Relaxed structures from a DFT study of the aqueous equilibrium [Au(H2O)2]⁺ + C2H8N2 ⇌ [Au(C2H9N2)(OH)]⁺ + H2O; ligand, in any protonation state: ethylenediamine

They can include metastable forms and fragments. Learned potentials proposed many of the starting structures.

A dissolved species (1 Au, 2 C, 10 H, 2 N and 1 O atoms, charge +1, singlet), relaxed in B3LYP-D4 in a continuum of water:
16
pbc="F F F"
Au 0.708 0.974 1.744
N -1.086 0.148 1.099
C -1.103 -0.896 0.038
C -0.574 -0.418 -1.302
N 0.917 -0.333 -1.35
H -1.703 0.917 0.813
H -1.528 -0.25 1.935
H -2.144 -1.217 -0.116
H -0.532 -1.765 0.397
H -0.874 -1.126 -2.084
H -0.967 0.576 -1.559
H 1.355 -1.253 -1.199
H 1.242 0.017 -2.262
O 2.438 1.726 2.439
H 2.563 2.597 2.031
H 1.287 0.304 -0.623

A dissolved species (1 Au, 2 C, 10 H, 2 N and 1 O atoms, charge +1, singlet), relaxed in B3LYP-D4 in a continuum of water:
16
pbc="F F F"
Au 0.946 1.291 1.37
N -0.928 0.416 1.168
C -1.378 -0.125 -0.143
C -0.503 -1.244 -0.677
N 0.765 -0.75 -1.296
H -1.608 1.125 1.464
H -0.999 -0.328 1.872
H -2.393 -0.531 -0.019
H -1.434 0.705 -0.862
H -1.044 -1.789 -1.46
H -0.225 -1.953 0.116
H 1.324 -0.191 -0.627
H 0.58 -0.151 -2.113
O 2.769 2.098 1.634
H 1.355 -1.532 -1.612
H 2.774 2.956 1.184

A dissolved species (1 Au, 2 C, 10 H, 2 N and 1 O atoms, charge +1, singlet), relaxed in B3LYP-D4 in a continuum of water:
16
pbc="F F F"
Au -1.755 0.702 1.003
N 1.016 -1.132 0.565
C 1.356 -0.179 -0.536
C 0.16 0.197 -1.392
N -0.751 1.184 -0.75
H 0.653 -2.023 0.198
H 1.844 -1.348 1.138
H 2.107 -0.677 -1.161
H 1.815 0.705 -0.073
H 0.55 0.638 -2.321
H -0.425 -0.694 -1.661
H -1.478 1.426 -1.432
H -0.232 2.056 -0.592
O -2.797 0.311 2.68
H 0.294 -0.746 1.199
H -2.356 -0.422 3.135

A dissolved species (1 Au, 2 C, 10 H, 2 N and 1 O atoms, charge +1, singlet), relaxed in B3LYP-D4 in a continuum of water:
16
pbc="F F F"
Au 1.802 1.389 -0.204
N -0.159 1.16 -0.856
C -1.162 0.576 0.074
C -0.721 -0.711 0.741
N -0.522 -1.836 -0.225
H -0.139 0.62 -1.729
H -0.496 2.087 -1.137
H -2.107 0.421 -0.471
H -1.346 1.307 0.873
H -1.497 -1.032 1.447
H 0.225 -0.584 1.283
H -0.31 -2.712 0.273
H 0.262 -1.668 -0.872
O 3.724 1.652 0.342
H -1.364 -2.007 -0.794
H 3.809 1.339 1.256

A dissolved species with 12 outer waters (1 Au, 2 C, 34 H, 2 N and 13 O atoms, charge +1, singlet), relaxed in B3LYP-D4 in a continuum of water:
52
pbc="F F F"
Au -0.401 0.645 1.106
N -2.192 -0.383 0.969
C -2.587 -1.023 -0.31
C -1.771 -2.251 -0.684
N -0.332 -1.959 -0.921
H -2.907 0.327 1.199
H -2.195 -1.086 1.724
H -3.636 -1.35 -0.23
H -2.533 -0.269 -1.107
H -2.183 -2.666 -1.613
H -1.831 -3.024 0.094
H 0.176 -1.84 -0.025
H -0.218 -1.112 -1.52
O 1.353 1.652 1.36
H 0.156 -2.746 -1.385
H 1.643 1.996 0.488
O -0.262 0.29 -2.666
H -0.776 0.168 -3.478
H -0.482 1.201 -2.337
O 2.85 -0.513 1.624
H 3.556 -0.397 2.277
H 2.346 0.358 1.578
O -1.432 -2.393 3.041
H -0.561 -2.46 2.585
H -1.796 -3.291 3.017
O 2.138 2.663 -1.155
H 2.838 3.322 -1.273
H 2.392 1.879 -1.714
O 0.958 -2.468 1.631
H 1.412 -3.321 1.556
H 1.676 -1.795 1.741
O -1.912 3.757 0.485
H -2.246 4.653 0.325
H -1.172 3.864 1.14
O 2.514 0.44 -2.636
H 1.546 0.31 -2.748
H 2.801 -0.288 -2.031
O 3.325 -1.549 -0.931
H 2.765 -2.341 -1.068
H 3.155 -1.238 -0.014
O 0.228 3.959 2.169
H 0.693 3.101 1.951
H -0.002 3.892 3.108
O -0.55 2.854 -1.817
H 0.398 2.93 -1.562
H -1.053 3.126 -1.017
O -3.916 1.994 1.252
H -4.215 2.243 2.139
H -3.211 2.649 1.03
O 1.718 -3.805 -1.666
H 1.783 -4.605 -1.121
H 1.953 -4.097 -2.562
